Relaxed structures from a DFT study of the reaction Cl* + H* → HCl(g) (recombinative desorption) at neighbouring atoms of two dimers in one row (Ge-Cl and Ge-H) on otherwise H-covered Si0.5Ge0.5(001)-2×1, strained to the lattice of Si (−2.0%)

They can include metastable forms and reference structures, such as a clean host or a free molecule. Learned potentials proposed many of the starting structures, and made any amorphous part.

A slab (ClGe58H47Si54), relaxed in r2SCAN+rVV10 with the first 64 atoms held:
160
Lattice="15.3748 0 0 0 15.3748 0 0 0 25" pbc="T T F"
H 1.922 0.803 6.033
H 5.766 0.766 6
H 9.609 0.803 6.033
H 13.453 0.766 6
H 1.922 3.04 6.033
H 9.609 3.04 6.033
H 5.766 3.078 6
H 13.453 3.078 6
H 1.922 4.647 6.033
H 5.766 4.647 6.033
H 9.609 4.61 6
H 13.453 4.61 6
H 1.922 6.884 6.033
H 5.766 6.884 6.033
H 9.609 6.921 6
H 13.453 6.921 6
H 1.922 8.453 6
H 5.766 8.453 6
H 9.609 8.453 6
H 13.453 8.491 6.033
H 13.453 10.728 6.033
H 1.922 10.765 6
H 5.766 10.765 6
H 9.609 10.765 6
H 1.922 12.335 6.033
H 5.766 12.335 6.033
H 9.609 12.297 6
H 13.453 12.335 6.033
H 1.922 14.571 6.033
H 5.766 14.571 6.033
H 9.609 14.609 6
H 13.453 14.571 6.033
Si 1.922 1.922 7.018
Ge 5.766 1.922 7.018
Si 9.609 1.922 7.018
Ge 13.453 1.922 7.018
Si 1.922 5.766 7.018
Si 5.766 5.766 7.018
Ge 9.609 5.766 7.018
Ge 13.453 5.766 7.018
Ge 1.922 9.609 7.018
Ge 5.766 9.609 7.018
Ge 9.609 9.609 7.018
Si 13.453 9.609 7.018
Si 1.922 13.453 7.018
Si 5.766 13.453 7.018
Ge 9.609 13.453 7.018
Si 13.453 13.453 7.018
Si 0 1.922 8.424
Ge 3.844 1.922 8.424
Si 7.687 1.922 8.424
Ge 11.531 1.922 8.424
Ge 0 5.766 8.424
Si 3.844 5.766 8.424
Ge 7.687 5.766 8.424
Ge 11.531 5.766 8.424
Ge 0 9.609 8.424
Si 3.844 9.609 8.424
Si 7.687 9.609 8.424
Si 11.531 9.609 8.424
Ge 0 13.453 8.424
Ge 3.844 13.453 8.424
Si 7.687 13.453 8.424
Si 11.531 13.453 8.424
Si 7.684 0.001 9.784
Si 15.343 0.029 9.81
Ge 7.657 3.818 9.835
Si 11.581 3.843 9.827
Ge 15.32 3.813 9.84
Si 3.862 3.868 9.785
Ge 3.845 7.69 9.816
Ge 7.687 7.715 9.847
Ge 11.549 7.718 9.847
Si 15.37 7.688 9.819
Ge 3.851 11.501 9.836
Si 7.69 11.528 9.782
Si 11.538 11.531 9.78
Si 15.361 11.53 9.819
Ge 3.843 0.001 9.868
Ge 11.562 15.344 9.858
Si 1.894 7.713 11.144
Si 1.889 11.508 11.144
Si 9.612 11.534 11.109
Si 9.576 15.362 11.149
Si 1.869 0.02 11.154
Ge 1.951 3.824 11.156
Ge 9.644 3.818 11.17
Si 9.617 7.725 11.196
Si 13.493 0.002 11.287
Ge 5.715 3.841 11.3
Si 13.425 3.812 11.295
Ge 5.76 7.697 11.331
Ge 13.498 7.705 11.305
Ge 5.807 11.526 11.287
Ge 13.447 11.543 11.262
Ge 5.807 15.371 11.299
Si 1.927 1.898 12.513
Si 9.599 1.878 12.503
Ge 1.915 5.798 12.519
Ge 9.629 5.791 12.546
Si 1.906 9.611 12.481
Si 9.608 9.646 12.49
Ge 1.9 13.449 12.487
Si 9.585 13.44 12.457
Si 13.446 1.906 12.681
Si 13.496 9.632 12.721
Si 13.489 13.478 12.694
Ge 5.724 1.919 12.792
Ge 13.496 5.729 12.751
Ge 5.752 5.759 12.795
Ge 5.757 9.624 12.81
Ge 5.778 13.445 12.793
Ge 11.451 13.467 13.946
Ge 0.066 1.949 14.001
Si 3.683 1.903 14.045
Ge 11.448 1.918 13.997
Si 0.105 9.611 13.982
Si 3.678 9.605 14.017
Ge 11.473 9.618 13.992
Si 7.827 9.66 14.018
Si 0.067 13.421 14.01
Si 3.714 13.443 14.031
Si 7.839 13.453 14.018
Ge 7.804 1.892 14.066
Ge 7.786 5.734 14.121
Ge 11.481 5.74 14.111
Si 0.117 5.777 14.063
Ge 3.725 5.802 14.129
Si 0.641 11.514 15.236
Ge 3.084 3.807 15.347
Si 10.888 3.801 15.324
Si 0.652 3.864 15.292
Si 0.67 7.72 15.255
Ge 8.425 7.747 15.297
Si 3.074 7.755 15.315
Ge 3.082 11.526 15.286
Ge 8.41 11.553 15.322
Ge 10.886 11.553 15.304
Ge 0.638 15.343 15.295
Si 8.401 15.323 15.29
Ge 3.125 15.351 15.314
Ge 10.831 15.359 15.309
Ge 8.462 3.8 15.407
Ge 10.908 7.716 15.37
H 0.088 7.761 16.63
H 0.069 11.492 16.614
H 11.485 3.735 16.689
H 0.066 3.832 16.664
H 3.597 7.821 16.709
H 3.64 11.505 16.715
H 7.819 11.552 16.735
H 11.498 11.583 16.711
H 7.833 15.293 16.669
H 11.44 15.325 16.717
H 0.053 15.358 16.715
H 3.685 15.353 16.742
H 3.645 3.76 16.775
H 7.893 3.773 16.83
H 11.449 7.798 16.802
Cl 7.562 7.854 17.309

A slab (Ge58H46Si54), relaxed in r2SCAN+rVV10 with the first 64 atoms held:
158
Lattice="15.3748 0 0 0 15.3748 0 0 0 25" pbc="T T F"
H 1.922 0.803 6.033
H 5.766 0.766 6
H 9.609 0.803 6.033
H 13.453 0.766 6
H 1.922 3.04 6.033
H 9.609 3.04 6.033
H 5.766 3.078 6
H 13.453 3.078 6
H 1.922 4.647 6.033
H 5.766 4.647 6.033
H 9.609 4.61 6
H 13.453 4.61 6
H 1.922 6.884 6.033
H 5.766 6.884 6.033
H 9.609 6.921 6
H 13.453 6.921 6
H 1.922 8.453 6
H 5.766 8.453 6
H 9.609 8.453 6
H 13.453 8.491 6.033
H 13.453 10.728 6.033
H 1.922 10.765 6
H 5.766 10.765 6
H 9.609 10.765 6
H 1.922 12.335 6.033
H 5.766 12.335 6.033
H 9.609 12.297 6
H 13.453 12.335 6.033
H 1.922 14.571 6.033
H 5.766 14.571 6.033
H 9.609 14.609 6
H 13.453 14.571 6.033
Si 1.922 1.922 7.018
Ge 5.766 1.922 7.018
Si 9.609 1.922 7.018
Ge 13.453 1.922 7.018
Si 1.922 5.766 7.018
Si 5.766 5.766 7.018
Ge 9.609 5.766 7.018
Ge 13.453 5.766 7.018
Ge 1.922 9.609 7.018
Ge 5.766 9.609 7.018
Ge 9.609 9.609 7.018
Si 13.453 9.609 7.018
Si 1.922 13.453 7.018
Si 5.766 13.453 7.018
Ge 9.609 13.453 7.018
Si 13.453 13.453 7.018
Si 0 1.922 8.424
Ge 3.844 1.922 8.424
Si 7.687 1.922 8.424
Ge 11.531 1.922 8.424
Ge 0 5.766 8.424
Si 3.844 5.766 8.424
Ge 7.687 5.766 8.424
Ge 11.531 5.766 8.424
Ge 0 9.609 8.424
Si 3.844 9.609 8.424
Si 7.687 9.609 8.424
Si 11.531 9.609 8.424
Ge 0 13.453 8.424
Ge 3.844 13.453 8.424
Si 7.687 13.453 8.424
Si 11.531 13.453 8.424
Si 7.685 0.002 9.785
Si 15.343 0.028 9.81
Ge 7.651 3.818 9.831
Si 11.582 3.846 9.829
Ge 15.32 3.812 9.836
Si 3.857 3.866 9.78
Ge 3.849 7.692 9.816
Ge 7.691 7.716 9.848
Ge 11.553 7.72 9.848
Si 15.371 7.689 9.818
Ge 3.85 11.502 9.833
Si 7.686 11.527 9.785
Si 11.533 11.526 9.788
Si 15.36 11.531 9.817
Ge 3.849 -0.001 9.872
Ge 11.561 15.344 9.86
Si 1.896 7.715 11.142
Si 1.889 11.512 11.14
Si 9.602 11.537 11.122
Si 9.576 15.348 11.15
Si 1.872 0.017 11.151
Ge 1.949 3.82 11.155
Ge 9.635 3.803 11.168
Si 9.621 7.749 11.202
Ge 5.708 3.825 11.29
Si 13.43 3.805 11.291
Ge 5.766 7.713 11.33
Ge 13.502 7.712 11.307
Ge 5.8 11.541 11.287
Ge 13.45 11.548 11.261
Ge 5.813 15.357 11.308
Si 13.494 15.369 11.287
Si 1.928 1.894 12.512
Si 9.599 1.865 12.504
Ge 1.917 5.797 12.513
Ge 9.656 5.803 12.533
Si 1.909 9.615 12.477
Si 9.619 9.647 12.535
Ge 1.905 13.448 12.489
Si 9.571 13.435 12.47
Si 13.448 1.9 12.679
Ge 13.516 5.726 12.737
Si 13.502 9.642 12.722
Si 13.48 13.476 12.7
Ge 5.726 1.913 12.792
Ge 5.731 5.756 12.762
Ge 5.77 9.639 12.811
Ge 5.817 13.441 12.819
Ge 11.441 13.437 13.948
Ge 0.067 1.944 14
Si 3.685 1.897 14.044
Ge 11.452 1.898 13.995
Si 0.112 9.616 13.98
Si 3.684 9.615 14.007
Ge 11.5 9.697 14.017
Si 0.066 13.42 14.006
Si 3.729 13.441 14.024
Ge 7.805 1.862 14.067
Ge 7.752 5.692 14.101
Ge 11.51 5.724 14.101
Si 0.125 5.776 14.063
Ge 3.725 5.797 14.126
Si 7.801 9.851 14.078
Si 7.869 13.341 14.068
Ge 8.52 7.794 14.935
Si 0.645 11.518 15.238
Ge 3.085 3.801 15.344
Si 10.909 3.79 15.316
Si 0.653 3.86 15.291
Si 0.677 7.723 15.251
Ge 10.968 7.732 15.314
Si 3.08 7.761 15.299
Ge 3.085 11.531 15.284
Ge 0.641 15.337 15.295
Ge 3.128 15.344 15.312
Si 8.391 15.275 15.274
Ge 10.822 15.338 15.302
Ge 8.487 3.777 15.394
Ge 10.778 11.579 15.355
Ge 8.251 11.587 15.72
H 0.104 7.76 16.629
H 0.071 11.491 16.615
H 11.495 3.739 16.687
H 0.069 3.832 16.663
H 3.604 7.822 16.695
H 3.644 11.502 16.712
H 11.579 11.608 16.673
H 7.841 15.289 16.662
H 11.438 15.323 16.709
H 0.056 15.356 16.715
H 3.687 15.353 16.74
H 3.646 3.761 16.773
H 7.903 3.805 16.813
H 11.326 7.777 16.805

A slab (Ge58H48Si54), relaxed in r2SCAN+rVV10 with the first 64 atoms held:
160
Lattice="15.3748 0 0 0 15.3748 0 0 0 25" pbc="T T F"
H 1.922 0.803 6.033
H 5.766 0.766 6
H 9.609 0.803 6.033
H 13.453 0.766 6
H 1.922 3.04 6.033
H 9.609 3.04 6.033
H 5.766 3.078 6
H 13.453 3.078 6
H 1.922 4.647 6.033
H 5.766 4.647 6.033
H 9.609 4.61 6
H 13.453 4.61 6
H 1.922 6.884 6.033
H 5.766 6.884 6.033
H 9.609 6.921 6
H 13.453 6.921 6
H 1.922 8.453 6
H 5.766 8.453 6
H 9.609 8.453 6
H 13.453 8.491 6.033
H 13.453 10.728 6.033
H 1.922 10.765 6
H 5.766 10.765 6
H 9.609 10.765 6
H 1.922 12.335 6.033
H 5.766 12.335 6.033
H 9.609 12.297 6
H 13.453 12.335 6.033
H 1.922 14.571 6.033
H 5.766 14.571 6.033
H 9.609 14.609 6
H 13.453 14.571 6.033
Si 1.922 1.922 7.018
Ge 5.766 1.922 7.018
Si 9.609 1.922 7.018
Ge 13.453 1.922 7.018
Si 1.922 5.766 7.018
Si 5.766 5.766 7.018
Ge 9.609 5.766 7.018
Ge 13.453 5.766 7.018
Ge 1.922 9.609 7.018
Ge 5.766 9.609 7.018
Ge 9.609 9.609 7.018
Si 13.453 9.609 7.018
Si 1.922 13.453 7.018
Si 5.766 13.453 7.018
Ge 9.609 13.453 7.018
Si 13.453 13.453 7.018
Si 0 1.922 8.424
Ge 3.844 1.922 8.424
Si 7.687 1.922 8.424
Ge 11.531 1.922 8.424
Ge 0 5.766 8.424
Si 3.844 5.766 8.424
Ge 7.687 5.766 8.424
Ge 11.531 5.766 8.424
Ge 0 9.609 8.424
Si 3.844 9.609 8.424
Si 7.687 9.609 8.424
Si 11.531 9.609 8.424
Ge 0 13.453 8.424
Ge 3.844 13.453 8.424
Si 7.687 13.453 8.424
Si 11.531 13.453 8.424
Si 7.684 0.002 9.783
Si 15.343 0.029 9.81
Ge 7.657 3.818 9.834
Si 11.581 3.842 9.827
Ge 15.319 3.813 9.84
Si 3.865 3.869 9.787
Ge 3.847 7.69 9.817
Ge 7.687 7.715 9.847
Ge 11.548 7.718 9.846
Si 15.37 7.688 9.819
Ge 3.853 11.5 9.837
Si 7.691 11.529 9.782
Si 11.537 11.531 9.781
Si 15.36 11.529 9.819
Ge 3.842 0.001 9.867
Ge 11.562 15.344 9.858
Si 1.894 7.713 11.142
Si 1.889 11.508 11.143
Si 9.61 11.531 11.111
Si 9.576 15.361 11.148
Si 1.869 0.02 11.153
Ge 1.951 3.823 11.155
Ge 9.644 3.818 11.169
Si 9.617 7.724 11.195
Si 13.493 0.002 11.286
Ge 5.718 3.845 11.303
Si 13.424 3.813 11.295
Ge 5.76 7.698 11.332
Ge 13.498 7.705 11.303
Ge 5.811 11.523 11.29
Ge 13.446 11.542 11.262
Ge 5.806 15.372 11.298
Si 1.926 1.898 12.512
Si 9.599 1.878 12.501
Ge 1.914 5.798 12.517
Ge 9.625 5.789 12.544
Si 1.906 9.611 12.48
Si 9.603 9.644 12.491
Ge 1.9 13.448 12.486
Si 9.585 13.44 12.455
Si 13.445 1.906 12.68
Si 13.492 9.63 12.721
Si 13.489 13.478 12.692
Ge 5.725 1.919 12.79
Ge 13.492 5.732 12.751
Ge 5.763 5.763 12.801
Ge 5.768 9.621 12.816
Ge 5.779 13.445 12.79
Ge 11.451 13.468 13.944
Ge 0.065 1.949 14
Si 3.684 1.903 14.043
Ge 11.448 1.919 13.996
Si 0.103 9.611 13.98
Si 3.68 9.605 14.012
Si 7.838 9.632 14.034
Ge 11.467 9.613 13.99
Si 0.066 13.421 14.008
Si 3.715 13.443 14.029
Si 7.839 13.456 14.016
Ge 7.804 1.893 14.064
Ge 11.474 5.746 14.108
Si 0.115 5.777 14.061
Ge 3.728 5.802 14.123
Ge 7.799 5.763 14.13
Si 0.64 11.514 15.235
Ge 3.084 3.808 15.343
Si 10.886 3.804 15.319
Si 0.651 3.864 15.291
Si 0.667 7.72 15.254
Si 3.07 7.755 15.306
Ge 3.081 11.525 15.282
Ge 8.41 11.55 15.309
Ge 10.887 11.552 15.297
Ge 0.637 15.343 15.294
Si 8.401 15.325 15.288
Ge 3.124 15.351 15.312
Ge 10.831 15.36 15.307
Ge 8.459 3.808 15.395
Ge 10.881 7.717 15.366
Ge 8.403 7.752 15.367
H 0.09 7.761 16.63
H 0.07 11.492 16.613
H 11.482 3.737 16.685
H 0.068 3.833 16.663
H 3.594 7.821 16.702
H 3.638 11.505 16.712
H 7.827 11.556 16.729
H 11.496 11.584 16.707
H 7.834 15.294 16.668
H 11.44 15.325 16.716
H 0.054 15.358 16.715
H 3.685 15.353 16.741
H 3.643 3.762 16.772
H 7.898 3.772 16.823
H 7.824 7.81 16.788
H 11.475 7.795 16.78

A slab (Ge58H46Si54), relaxed in r2SCAN+rVV10 with the first 64 atoms held:
158
Lattice="15.3748 0 0 0 15.3748 0 0 0 25" pbc="T T F"
H 1.922 0.803 6.033
H 5.766 0.766 6
H 9.609 0.803 6.033
H 13.453 0.766 6
H 1.922 3.04 6.033
H 9.609 3.04 6.033
H 5.766 3.078 6
H 13.453 3.078 6
H 1.922 4.647 6.033
H 5.766 4.647 6.033
H 9.609 4.61 6
H 13.453 4.61 6
H 1.922 6.884 6.033
H 5.766 6.884 6.033
H 9.609 6.921 6
H 13.453 6.921 6
H 1.922 8.453 6
H 5.766 8.453 6
H 9.609 8.453 6
H 13.453 8.491 6.033
H 13.453 10.728 6.033
H 1.922 10.765 6
H 5.766 10.765 6
H 9.609 10.765 6
H 1.922 12.335 6.033
H 5.766 12.335 6.033
H 9.609 12.297 6
H 13.453 12.335 6.033
H 1.922 14.571 6.033
H 5.766 14.571 6.033
H 9.609 14.609 6
H 13.453 14.571 6.033
Si 1.922 1.922 7.018
Ge 5.766 1.922 7.018
Si 9.609 1.922 7.018
Ge 13.453 1.922 7.018
Si 1.922 5.766 7.018
Si 5.766 5.766 7.018
Ge 9.609 5.766 7.018
Ge 13.453 5.766 7.018
Ge 1.922 9.609 7.018
Ge 5.766 9.609 7.018
Ge 9.609 9.609 7.018
Si 13.453 9.609 7.018
Si 1.922 13.453 7.018
Si 5.766 13.453 7.018
Ge 9.609 13.453 7.018
Si 13.453 13.453 7.018
Si 0 1.922 8.424
Ge 3.844 1.922 8.424
Si 7.687 1.922 8.424
Ge 11.531 1.922 8.424
Ge 0 5.766 8.424
Si 3.844 5.766 8.424
Ge 7.687 5.766 8.424
Ge 11.531 5.766 8.424
Ge 0 9.609 8.424
Si 3.844 9.609 8.424
Si 7.687 9.609 8.424
Si 11.531 9.609 8.424
Ge 0 13.453 8.424
Ge 3.844 13.453 8.424
Si 7.687 13.453 8.424
Si 11.531 13.453 8.424
Si 7.682 0.002 9.778
Si 15.347 0.03 9.805
Ge 7.658 3.817 9.836
Si 11.579 3.843 9.83
Ge 15.318 3.814 9.841
Si 3.87 3.869 9.79
Ge 3.841 7.688 9.813
Si 15.366 7.686 9.817
Ge 3.856 11.497 9.837
Si 7.695 11.527 9.783
Si 11.541 11.528 9.781
Si 15.363 11.528 9.818
Ge 3.835 0.002 9.86
Ge 7.678 7.718 9.853
Ge 11.535 7.727 9.86
Ge 11.569 15.344 9.855
Si 9.578 0.008 11.135
Si 1.891 7.708 11.139
Si 1.892 11.504 11.142
Si 9.615 11.522 11.116
Si 1.869 0.022 11.153
Ge 1.952 3.824 11.153
Ge 9.642 3.834 11.173
Si 9.597 7.73 11.222
Ge 5.798 0.009 11.282
Si 13.502 0.009 11.28
Si 13.423 3.818 11.298
Ge 5.724 3.852 11.311
Ge 5.746 7.673 11.33
Ge 13.499 7.695 11.302
Ge 5.818 11.503 11.289
Ge 13.451 11.534 11.263
Si 9.615 13.448 12.428
Si 1.928 1.899 12.511
Si 9.599 1.887 12.5
Ge 1.916 5.795 12.518
Si 1.909 9.606 12.477
Ge 1.904 13.447 12.482
Ge 9.61 5.796 12.565
Si 9.617 9.666 12.552
Si 13.448 1.909 12.679
Si 13.505 9.616 12.719
Si 13.514 13.482 12.674
Ge 5.728 1.917 12.789
Ge 13.479 5.732 12.764
Ge 5.8 5.757 12.826
Ge 5.77 9.597 12.812
Ge 5.751 13.448 12.751
Ge 11.483 13.491 13.923
Si 3.686 1.904 14.041
Ge 11.45 1.932 13.992
Ge 0.067 1.951 13.999
Ge 11.508 9.53 14.021
Si 0.112 9.603 13.98
Si 3.683 9.591 14.007
Si 0.076 13.42 14.008
Si 3.714 13.443 14.028
Si 7.81 13.494 13.956
Ge 7.806 1.894 14.066
Si 0.113 5.775 14.059
Ge 3.739 5.798 14.114
Ge 11.461 5.772 14.123
Si 7.787 9.384 14.105
Ge 7.82 5.864 14.186
Ge 8.539 11.457 14.868
Si 0.65 11.509 15.229
Ge 10.983 11.537 15.238
Ge 3.087 3.811 15.34
Si 10.872 3.815 15.313
Si 0.655 3.865 15.291
Si 0.673 7.713 15.256
Si 3.075 7.744 15.306
Ge 3.092 11.517 15.273
Ge 0.641 15.343 15.292
Si 8.425 15.317 15.283
Ge 3.128 15.353 15.31
Ge 10.851 15.364 15.301
Ge 8.441 3.833 15.375
Ge 10.776 7.695 15.426
Ge 8.242 7.709 15.799
H 0.093 7.76 16.631
H 0.084 11.491 16.61
H 11.47 3.73 16.677
H 0.071 3.83 16.663
H 3.602 7.817 16.7
H 3.648 11.502 16.704
H 11.346 11.625 16.725
H 7.843 15.246 16.654
H 3.69 15.349 16.738
H 11.451 15.308 16.712
H 0.058 15.352 16.713
H 3.647 3.759 16.769
H 7.907 3.75 16.814
H 11.559 7.776 16.752

A slab (Ge58H46Si54), relaxed in r2SCAN+rVV10 with the first 64 atoms held:
158
Lattice="15.3748 0 0 0 15.3748 0 0 0 25" pbc="T T F"
H 1.922 0.803 6.033
H 5.766 0.766 6
H 9.609 0.803 6.033
H 13.453 0.766 6
H 1.922 3.04 6.033
H 9.609 3.04 6.033
H 5.766 3.078 6
H 13.453 3.078 6
H 1.922 4.647 6.033
H 5.766 4.647 6.033
H 9.609 4.61 6
H 13.453 4.61 6
H 1.922 6.884 6.033
H 5.766 6.884 6.033
H 9.609 6.921 6
H 13.453 6.921 6
H 1.922 8.453 6
H 5.766 8.453 6
H 9.609 8.453 6
H 13.453 8.491 6.033
H 13.453 10.728 6.033
H 1.922 10.765 6
H 5.766 10.765 6
H 9.609 10.765 6
H 1.922 12.335 6.033
H 5.766 12.335 6.033
H 9.609 12.297 6
H 13.453 12.335 6.033
H 1.922 14.571 6.033
H 5.766 14.571 6.033
H 9.609 14.609 6
H 13.453 14.571 6.033
Si 1.922 1.922 7.018
Ge 5.766 1.922 7.018
Si 9.609 1.922 7.018
Ge 13.453 1.922 7.018
Si 1.922 5.766 7.018
Si 5.766 5.766 7.018
Ge 9.609 5.766 7.018
Ge 13.453 5.766 7.018
Ge 1.922 9.609 7.018
Ge 5.766 9.609 7.018
Ge 9.609 9.609 7.018
Si 13.453 9.609 7.018
Si 1.922 13.453 7.018
Si 5.766 13.453 7.018
Ge 9.609 13.453 7.018
Si 13.453 13.453 7.018
Si 0 1.922 8.424
Ge 3.844 1.922 8.424
Si 7.687 1.922 8.424
Ge 11.531 1.922 8.424
Ge 0 5.766 8.424
Si 3.844 5.766 8.424
Ge 7.687 5.766 8.424
Ge 11.531 5.766 8.424
Ge 0 9.609 8.424
Si 3.844 9.609 8.424
Si 7.687 9.609 8.424
Si 11.531 9.609 8.424
Ge 0 13.453 8.424
Ge 3.844 13.453 8.424
Si 7.687 13.453 8.424
Si 11.531 13.453 8.424
Si 7.685 0.001 9.782
Si 15.345 0.029 9.808
Ge 7.658 3.818 9.834
Si 11.582 3.843 9.826
Ge 15.32 3.813 9.839
Si 3.864 3.868 9.785
Ge 3.846 7.69 9.816
Ge 7.688 7.716 9.85
Si 15.369 7.688 9.818
Ge 3.853 11.5 9.836
Si 7.693 11.528 9.784
Si 11.534 11.53 9.784
Si 15.36 11.53 9.818
Ge 3.842 0.001 9.866
Ge 11.544 7.72 9.851
Ge 11.565 15.344 9.856
Si 1.893 7.712 11.141
Si 1.889 11.508 11.142
Si 9.608 11.528 11.122
Si 9.578 15.362 11.144
Si 1.87 0.02 11.153
Ge 1.951 3.823 11.154
Ge 9.644 3.819 11.168
Si 9.612 7.732 11.21
Si 13.497 0.003 11.283
Ge 5.717 3.841 11.299
Si 13.426 3.812 11.293
Ge 5.759 7.695 11.331
Ge 13.498 7.704 11.304
Ge 5.81 11.522 11.289
Ge 13.447 11.543 11.262
Ge 5.805 15.372 11.294
Si 1.927 1.898 12.512
Si 9.601 1.877 12.497
Ge 1.915 5.797 12.516
Ge 9.632 5.793 12.547
Si 1.905 9.611 12.478
Si 9.609 9.647 12.524
Ge 1.901 13.448 12.485
Si 9.589 13.441 12.454
Si 13.447 1.906 12.679
Ge 13.495 5.728 12.749
Si 13.498 9.63 12.719
Si 13.494 13.481 12.688
Ge 5.725 1.918 12.789
Ge 5.761 5.759 12.796
Ge 5.764 9.62 12.815
Ge 5.777 13.445 12.785
Ge 11.458 13.474 13.939
Ge 0.066 1.949 13.999
Si 3.685 1.902 14.042
Ge 11.448 1.918 13.993
Si 0.106 9.611 13.98
Si 3.678 9.604 14.01
Ge 11.488 9.612 14.004
Si 0.068 13.422 14.007
Si 3.716 13.443 14.027
Si 7.833 13.459 14.008
Ge 7.806 1.89 14.058
Ge 11.483 5.742 14.11
Si 0.117 5.776 14.06
Ge 3.728 5.8 14.121
Ge 7.79 5.758 14.128
Si 7.813 9.621 14.058
Si 0.642 11.515 15.233
Ge 3.085 3.807 15.342
Si 10.885 3.801 15.318
Si 0.653 3.864 15.29
Si 0.669 7.719 15.252
Si 3.072 7.753 15.304
Ge 3.083 11.525 15.281
Ge 8.414 11.555 15.302
Ge 10.903 11.559 15.296
Ge 0.639 15.342 15.293
Si 8.4 15.324 15.283
Ge 3.126 15.351 15.311
Ge 10.829 15.361 15.306
Ge 8.458 3.803 15.388
Ge 8.397 7.736 15.384
Ge 10.891 7.711 15.37
H 0.092 7.76 16.628
H 0.072 11.493 16.612
H 11.479 3.731 16.685
H 0.07 3.832 16.663
H 3.596 7.82 16.7
H 3.64 11.504 16.71
H 11.515 11.605 16.703
H 7.832 15.298 16.661
H 11.439 15.326 16.714
H 0.056 15.357 16.714
H 3.687 15.352 16.739
H 3.646 3.761 16.77
H 7.895 3.764 16.815
H 11.496 7.78 16.78
